Relaxed structures: Cs2ZrBr6

In Cs2ZrBr6, every Zr atom was replaced by Sn or Hf. Each began in the structure of Cs2ZrBr6, and the atoms and the lattice relaxed within its symmetry.

Cs2ZrBr6 (Fm-3m), relaxed in PBEsol+D3(BJ)-ATM (our DFT code):
{"group": "Fm-3m", "cell": {"a": 10.511}, "sites": [["Br", "24e", 0, 0, 0.2482], ["Cs", "8c", 0.25, 0.25, 0.25], ["Zr", "4a", 0, 0, 0]]}

Cs2ZrBr6 (Fm-3m), relaxed in N12 (VASP):
{"group": "Fm-3m", "cell": {"a": 11.12}, "sites": [["Br", "24e", 0, 0, 0.2349], ["Cs", "8c", 0.25, 0.25, 0.25], ["Zr", "4a", 0, 0, 0]]}

Cs2ZrBr6 (Fm-3m), relaxed in LAK (VASP):
{"group": "Fm-3m", "cell": {"a": 10.934}, "sites": [["Br", "24e", 0, 0, 0.2432], ["Cs", "8c", 0.25, 0.25, 0.25], ["Zr", "4a", 0, 0, 0]]}

Cs2SnBr6 (Fm-3m), relaxed in PBEsol+D3(BJ)-ATM (our DFT code):
{"group": "Fm-3m", "cell": {"a": 10.529}, "sites": [["Br", "24e", 0, 0, 0.2482], ["Cs", "8c", 0.25, 0.25, 0.25], ["Sn", "4a", 0, 0, 0]]}

Cs2SnBr6 (Fm-3m), relaxed in N12 (VASP):
{"group": "Fm-3m", "cell": {"a": 11.132}, "sites": [["Br", "24e", 0, 0, 0.2349], ["Cs", "8c", 0.25, 0.25, 0.25], ["Sn", "4a", 0, 0, 0]]}

Cs2HfBr6 (Fm-3m), relaxed in PBEsol+D3(BJ)-ATM (our DFT code):
{"group": "Fm-3m", "cell": {"a": 10.501}, "sites": [["Br", "24e", 0, 0, 0.2469], ["Cs", "8c", 0.25, 0.25, 0.25], ["Hf", "4a", 0, 0, 0]]}

Cs2HfBr6 (Fm-3m), relaxed in N12 (VASP):
{"group": "Fm-3m", "cell": {"a": 11.095}, "sites": [["Br", "24e", 0, 0, 0.2332], ["Cs", "8c", 0.25, 0.25, 0.25], ["Hf", "4a", 0, 0, 0]]}

Cs2HfBr6 (Fm-3m), relaxed in LAK (VASP):
{"group": "Fm-3m", "cell": {"a": 10.904}, "sites": [["Br", "24e", 0, 0, 0.2412], ["Cs", "8c", 0.25, 0.25, 0.25], ["Hf", "4a", 0, 0, 0]]}
